Relaxed structures: Mg2Sb2S4BrCl

In Mg2Sb2S4BrCl, every Sb atom was replaced by As or Bi. Each began in the structure of Mg2Sb2S4BrCl, and the atoms and the lattice relaxed within its symmetry.

Mg2Sb2S4BrCl (Cm), relaxed in r2SCAN (our DFT code):
{"group": "Cm", "cell": {"a": 12.661, "b": 3.81, "c": 9.682, "beta": 90.94}, "sites": [["Br", "2a", 0.366, 0, 0.5635], ["Cl", "2a", 0.1214, 0.5, 0.4366], ["Mg", "2a", 0.0011, 0, 0.999], ["Mg", "2a", 0.0046, 0, 0.498], ["S", "2a", 0.0749, 0, 0.7559], ["S", "2a", 0.1391, 0.5, 0.0484], ["S", "2a", 0.3615, 0, 0.9533], ["S", "2a", 0.4282, 0.5, 0.2425], ["Sb", "2a", 0.208, 0.5, 0.8106], ["Sb", "2a", 0.2951, 0, 0.1922]]}

Mg2Sb2S4BrCl (Cm), relaxed in vdW-DF-cx (VASP):
{"group": "Cm", "cell": {"a": 12.411, "b": 3.811, "c": 9.465, "beta": 90.49}, "sites": [["Br", "2a", 0.3623, 0, 0.5657], ["Cl", "2a", 0.1264, 0.5, 0.4322], ["Mg", "2a", 0.0008, 0, 0.9993], ["Mg", "2a", 0.0061, 0, 0.4972], ["S", "2a", 0.076, 0, 0.7538], ["S", "2a", 0.1403, 0.5, 0.0523], ["S", "2a", 0.3598, 0, 0.9506], ["S", "2a", 0.4261, 0.5, 0.2448], ["Sb", "2a", 0.2154, 0.5, 0.8059], ["Sb", "2a", 0.2868, 0, 0.198]]}

Mg2Sb2S4BrCl (Cm), relaxed in vdW-DF3-opt1 (Quantum ESPRESSO):
{"group": "Cm", "cell": {"a": 12.422, "b": 3.81, "c": 9.461, "beta": 90.58}, "sites": [["Br", "2a", 0.363, 0, 0.5652], ["Cl", "2a", 0.1258, 0.5, 0.4328], ["Mg", "2a", 0.0008, 0, 0.9992], ["Mg", "2a", 0.006, 0, 0.4972], ["S", "2a", 0.0753, 0, 0.7536], ["S", "2a", 0.1396, 0.5, 0.0521], ["S", "2a", 0.3604, 0, 0.9508], ["S", "2a", 0.4269, 0.5, 0.245], ["Sb", "2a", 0.2142, 0.5, 0.806], ["Sb", "2a", 0.2881, 0, 0.1981]]}

Mg2Sb2S4BrCl (Cm), relaxed in r2SCAN+D4 (our DFT code):
{"group": "Cm", "cell": {"a": 12.536, "b": 3.801, "c": 9.588, "beta": 90.75}, "sites": [["Br", "2a", 0.3651, 0, 0.5642], ["Cl", "2a", 0.1233, 0.5, 0.4351], ["Mg", "2a", 0.0009, 0, 0.9991], ["Mg", "2a", 0.0052, 0, 0.4977], ["S", "2a", 0.075, 0, 0.755], ["S", "2a", 0.1392, 0.5, 0.0494], ["S", "2a", 0.361, 0, 0.9528], ["S", "2a", 0.4276, 0.5, 0.2435], ["Sb", "2a", 0.2098, 0.5, 0.8091], ["Sb", "2a", 0.2928, 0, 0.1943]]}

Mg2Sb2S4BrCl (Cm), relaxed in B3LYP+SOC (our DFT code):
{"group": "Cm", "cell": {"a": 13.219, "b": 3.831, "c": 10.109, "beta": 91.35}, "sites": [["Br", "2a", 0.3702, 0, 0.5598], ["Cl", "2a", 0.114, 0.5, 0.4435], ["Mg", "2a", 0.0018, 0, 0.9988], ["Mg", "2a", 0.0024, 0, 0.4994], ["S", "2a", 0.0721, 0, 0.7582], ["S", "2a", 0.1357, 0.5, 0.0427], ["S", "2a", 0.3668, 0, 0.9571], ["S", "2a", 0.4324, 0.5, 0.2398], ["Sb", "2a", 0.1973, 0.5, 0.8153], ["Sb", "2a", 0.3073, 0, 0.1855]]}

Mg2As2S4BrCl (Cm), relaxed in PBEsol (our DFT code):
{"group": "Cm", "cell": {"a": 12.343, "b": 3.64, "c": 9.41, "beta": 90.29}, "sites": [["As", "2a", 0.2086, 0.5, 0.8254], ["As", "2a", 0.2936, 0, 0.1763], ["Br", "2a", 0.3683, 0, 0.5856], ["Cl", "2a", 0.1216, 0.5, 0.4157], ["Mg", "2a", 0.0006, 0, 0.9992], ["Mg", "2a", 0.0052, 0, 0.4977], ["S", "2a", 0.0877, 0, 0.7579], ["S", "2a", 0.1437, 0.5, 0.0528], ["S", "2a", 0.3564, 0, 0.9483], ["S", "2a", 0.4144, 0.5, 0.2411]]}

Mg2As2S4BrCl (Cm), relaxed in vdW-DF-cx (VASP):
{"group": "Cm", "cell": {"a": 12.328, "b": 3.657, "c": 9.405, "beta": 90.03}, "sites": [["As", "2a", 0.2088, 0.5, 0.8236], ["As", "2a", 0.2929, 0, 0.1788], ["Br", "2a", 0.3665, 0, 0.5834], ["Cl", "2a", 0.1242, 0.5, 0.4167], ["Mg", "2a", 0.0004, 0, 0.9992], ["Mg", "2a", 0.0059, 0, 0.4973], ["S", "2a", 0.0865, 0, 0.7568], ["S", "2a", 0.1426, 0.5, 0.0532], ["S", "2a", 0.3569, 0, 0.9485], ["S", "2a", 0.4152, 0.5, 0.2424]]}

Mg2As2S4BrCl (Cm), relaxed in vdW-DF3-opt1 (Quantum ESPRESSO):
{"group": "Cm", "cell": {"a": 12.326, "b": 3.659, "c": 9.389, "beta": 90.12}, "sites": [["As", "2a", 0.2084, 0.5, 0.8233], ["As", "2a", 0.2934, 0, 0.1795], ["Br", "2a", 0.3669, 0, 0.5825], ["Cl", "2a", 0.1238, 0.5, 0.4172], ["Mg", "2a", 0.0004, 0, 0.9992], ["Mg", "2a", 0.0058, 0, 0.4973], ["S", "2a", 0.0859, 0, 0.7564], ["S", "2a", 0.142, 0.5, 0.0535], ["S", "2a", 0.3574, 0, 0.9485], ["S", "2a", 0.416, 0.5, 0.2427]]}

Mg2As2S4BrCl (Cm), relaxed in HSE06 (our DFT code):
{"group": "Cm", "cell": {"a": 12.773, "b": 3.618, "c": 9.817, "beta": 90.86}, "sites": [["As", "2a", 0.1967, 0.5, 0.8301], ["As", "2a", 0.3065, 0, 0.1704], ["Br", "2a", 0.372, 0, 0.5788], ["Cl", "2a", 0.116, 0.5, 0.425], ["Mg", "2a", 0.001, 0, 0.9986], ["Mg", "2a", 0.0033, 0, 0.4988], ["S", "2a", 0.0835, 0, 0.7619], ["S", "2a", 0.1403, 0.5, 0.0455], ["S", "2a", 0.3607, 0, 0.9544], ["S", "2a", 0.4199, 0.5, 0.2364]]}

Mg2As2S4BrCl (Cm), relaxed in B3LYP+SOC (our DFT code):
{"group": "Cm", "cell": {"a": 13.604, "b": 3.643, "c": 10.344, "beta": 91.27}, "sites": [["As", "2a", 0.182, 0.5, 0.8327], ["As", "2a", 0.3226, 0, 0.1662], ["Br", "2a", 0.3765, 0, 0.571], ["Cl", "2a", 0.1085, 0.5, 0.4358], ["Mg", "2a", 0.0009, 0, 0.4999], ["Mg", "2a", 0.0018, 0, 0.9983], ["S", "2a", 0.0761, 0, 0.764], ["S", "2a", 0.1339, 0.5, 0.0382], ["S", "2a", 0.3692, 0, 0.9602], ["S", "2a", 0.4285, 0.5, 0.2336]]}

Mg2Bi2S4BrCl (Cm), relaxed in PBEsol (our DFT code):
{"group": "Cm", "cell": {"a": 12.466, "b": 3.875, "c": 9.414, "beta": 90.6}, "sites": [["Bi", "2a", 0.2191, 0.5, 0.7999], ["Bi", "2a", 0.2832, 0, 0.2034], ["Br", "2a", 0.3608, 0, 0.5626], ["Cl", "2a", 0.1269, 0.5, 0.4359], ["Mg", "2a", 0.0011, 0, 0.9996], ["Mg", "2a", 0.0063, 0, 0.4971], ["S", "2a", 0.0739, 0, 0.7517], ["S", "2a", 0.1388, 0.5, 0.0548], ["S", "2a", 0.3619, 0, 0.9479], ["S", "2a", 0.4281, 0.5, 0.2471]]}

Mg2Bi2S4BrCl (Cm), relaxed in vdW-DF-cx (VASP):
{"group": "Cm", "cell": {"a": 12.46, "b": 3.881, "c": 9.438, "beta": 90.43}, "sites": [["Bi", "2a", 0.2193, 0.5, 0.7994], ["Bi", "2a", 0.2826, 0, 0.2043], ["Br", "2a", 0.3602, 0, 0.5629], ["Cl", "2a", 0.1284, 0.5, 0.4353], ["Mg", "2a", 0.0009, 0, 0.9995], ["Mg", "2a", 0.0067, 0, 0.4969], ["S", "2a", 0.073, 0, 0.7513], ["S", "2a", 0.1382, 0.5, 0.0551], ["S", "2a", 0.362, 0, 0.948], ["S", "2a", 0.4287, 0.5, 0.2475]]}

Mg2Bi2S4BrCl (Cm), relaxed in vdW-DF3-opt1 (Quantum ESPRESSO):
{"group": "Cm", "cell": {"a": 12.459, "b": 3.88, "c": 9.42, "beta": 90.52}, "sites": [["Bi", "2a", 0.2189, 0.5, 0.7991], ["Bi", "2a", 0.283, 0, 0.2047], ["Br", "2a", 0.3608, 0, 0.5624], ["Cl", "2a", 0.1279, 0.5, 0.4358], ["Mg", "2a", 0.0008, 0, 0.9995], ["Mg", "2a", 0.0066, 0, 0.4968], ["S", "2a", 0.0726, 0, 0.7511], ["S", "2a", 0.1378, 0.5, 0.0551], ["S", "2a", 0.3624, 0, 0.9479], ["S", "2a", 0.4292, 0.5, 0.2475]]}

Mg2Bi2S4BrCl (Cm), relaxed in r2SCAN+D4 (our DFT code):
{"group": "Cm", "cell": {"a": 12.542, "b": 3.884, "c": 9.498, "beta": 90.65}, "sites": [["Bi", "2a", 0.2161, 0.5, 0.8013], ["Bi", "2a", 0.2861, 0, 0.2019], ["Br", "2a", 0.3623, 0, 0.5618], ["Cl", "2a", 0.1257, 0.5, 0.4372], ["Mg", "2a", 0.001, 0, 0.9995], ["Mg", "2a", 0.006, 0, 0.4972], ["S", "2a", 0.0729, 0, 0.752], ["S", "2a", 0.1378, 0.5, 0.0536], ["S", "2a", 0.3627, 0, 0.949], ["S", "2a", 0.4292, 0.5, 0.2465]]}

Mg2Bi2S4BrCl (Cm), relaxed in HSE06 (our DFT code):
{"group": "Cm", "cell": {"a": 12.682, "b": 3.888, "c": 9.591, "beta": 91.06}, "sites": [["Bi", "2a", 0.2133, 0.5, 0.804], ["Bi", "2a", 0.29, 0, 0.1979], ["Br", "2a", 0.3636, 0, 0.5607], ["Cl", "2a", 0.122, 0.5, 0.4399], ["Mg", "2a", 0.0016, 0, 0.9994], ["Mg", "2a", 0.0048, 0, 0.498], ["S", "2a", 0.0736, 0, 0.754], ["S", "2a", 0.1387, 0.5, 0.052], ["S", "2a", 0.363, 0, 0.9495], ["S", "2a", 0.4294, 0.5, 0.2446]]}

Mg2Bi2S4BrCl (Cm), relaxed in B3LYP+SOC (our DFT code):
{"group": "Cm", "cell": {"a": 13.11, "b": 3.935, "c": 9.892, "beta": 91.21}, "sites": [["Bi", "2a", 0.2058, 0.5, 0.8075], ["Bi", "2a", 0.2985, 0, 0.1932], ["Br", "2a", 0.3674, 0, 0.5597], ["Cl", "2a", 0.1161, 0.5, 0.4431], ["Mg", "2a", 0.002, 0, 0.9992], ["Mg", "2a", 0.0035, 0, 0.4988], ["S", "2a", 0.0715, 0, 0.7549], ["S", "2a", 0.1358, 0.5, 0.0491], ["S", "2a", 0.3669, 0, 0.9513], ["S", "2a", 0.4326, 0.5, 0.2433]]}

Mg2As2S4BrCl (Cm), held on the lattice of Mg2Sb2S4BrCl, relaxed in r2SCAN (our DFT code):
{"group": "Cm", "cell": {"a": 12.664, "b": 3.81, "c": 9.684, "beta": 90.95}, "sites": [["As", "2a", 0.198, 0.5, 0.8304], ["As", "2a", 0.305, 0, 0.1708], ["Br", "2a", 0.373, 0, 0.5793], ["Cl", "2a", 0.1153, 0.5, 0.4238], ["Mg", "2a", 0.0009, 0, 0.9987], ["Mg", "2a", 0.004, 0, 0.4981], ["S", "2a", 0.0859, 0, 0.7612], ["S", "2a", 0.1391, 0.5, 0.0484], ["S", "2a", 0.3615, 0, 0.9519], ["S", "2a", 0.4173, 0.5, 0.2372]]}

Mg2As2S4BrCl (Cm), held on the lattice of Mg2Sb2S4BrCl, relaxed in PBEsol (our DFT code):
{"group": "Cm", "cell": {"a": 12.423, "b": 3.799, "c": 9.456, "beta": 90.65}, "sites": [["As", "2a", 0.2073, 0.5, 0.8285], ["As", "2a", 0.2955, 0, 0.1724], ["Br", "2a", 0.3718, 0, 0.5856], ["Cl", "2a", 0.1165, 0.5, 0.4175], ["Mg", "2a", 0.001, 0, 0.999], ["Mg", "2a", 0.0046, 0, 0.498], ["S", "2a", 0.0905, 0, 0.7607], ["S", "2a", 0.1433, 0.5, 0.0536], ["S", "2a", 0.3575, 0, 0.9468], ["S", "2a", 0.4121, 0.5, 0.238]]}

Mg2As2S4BrCl (Cm), held on the lattice of Mg2Sb2S4BrCl, relaxed in vdW-DF-cx (VASP):
{"group": "Cm", "cell": {"a": 12.411, "b": 3.81, "c": 9.464, "beta": 90.49}, "sites": [["As", "2a", 0.2073, 0.5, 0.8267], ["As", "2a", 0.295, 0, 0.175], ["Br", "2a", 0.3698, 0, 0.583], ["Cl", "2a", 0.1197, 0.5, 0.4188], ["Mg", "2a", 0.0007, 0, 0.9991], ["Mg", "2a", 0.0054, 0, 0.4975], ["S", "2a", 0.0889, 0, 0.7595], ["S", "2a", 0.1422, 0.5, 0.0536], ["S", "2a", 0.3578, 0, 0.9474], ["S", "2a", 0.4133, 0.5, 0.2394]]}

Mg2As2S4BrCl (Cm), held on the lattice of Mg2Sb2S4BrCl, relaxed in vdW-DF3-opt1 (Quantum ESPRESSO):
{"group": "Cm", "cell": {"a": 12.422, "b": 3.81, "c": 9.46, "beta": 90.57}, "sites": [["As", "2a", 0.2066, 0.5, 0.8264], ["As", "2a", 0.2957, 0, 0.1757], ["Br", "2a", 0.3703, 0, 0.5823], ["Cl", "2a", 0.1191, 0.5, 0.4191], ["Mg", "2a", 0.0007, 0, 0.9991], ["Mg", "2a", 0.0053, 0, 0.4975], ["S", "2a", 0.0881, 0, 0.759], ["S", "2a", 0.1416, 0.5, 0.0536], ["S", "2a", 0.3584, 0, 0.9476], ["S", "2a", 0.4142, 0.5, 0.2398]]}

Mg2As2S4BrCl (Cm), held on the lattice of Mg2Sb2S4BrCl, relaxed in HSE06 (our DFT code):
{"group": "Cm", "cell": {"a": 12.712, "b": 3.794, "c": 9.74, "beta": 91.18}, "sites": [["As", "2a", 0.1974, 0.5, 0.8316], ["As", "2a", 0.306, 0, 0.1688], ["Br", "2a", 0.3737, 0, 0.5783], ["Cl", "2a", 0.1134, 0.5, 0.426], ["Mg", "2a", 0.0012, 0, 0.9986], ["Mg", "2a", 0.0032, 0, 0.4987], ["S", "2a", 0.0867, 0, 0.7637], ["S", "2a", 0.14, 0.5, 0.0473], ["S", "2a", 0.3614, 0, 0.9524], ["S", "2a", 0.4169, 0.5, 0.2346]]}

Mg2As2S4BrCl (Cm), held on the lattice of Mg2Sb2S4BrCl, relaxed in B3LYP+SOC (our DFT code):
{"group": "Cm", "cell": {"a": 13.226, "b": 3.83, "c": 10.12, "beta": 91.41}, "sites": [["As", "2a", 0.1876, 0.5, 0.8332], ["As", "2a", 0.3169, 0, 0.1661], ["Br", "2a", 0.3761, 0, 0.5731], ["Cl", "2a", 0.1087, 0.5, 0.4332], ["Mg", "2a", 0.0016, 0, 0.4993], ["Mg", "2a", 0.0018, 0, 0.9985], ["S", "2a", 0.0812, 0, 0.7649], ["S", "2a", 0.135, 0.5, 0.0419], ["S", "2a", 0.3678, 0, 0.9569], ["S", "2a", 0.4234, 0.5, 0.2329]]}
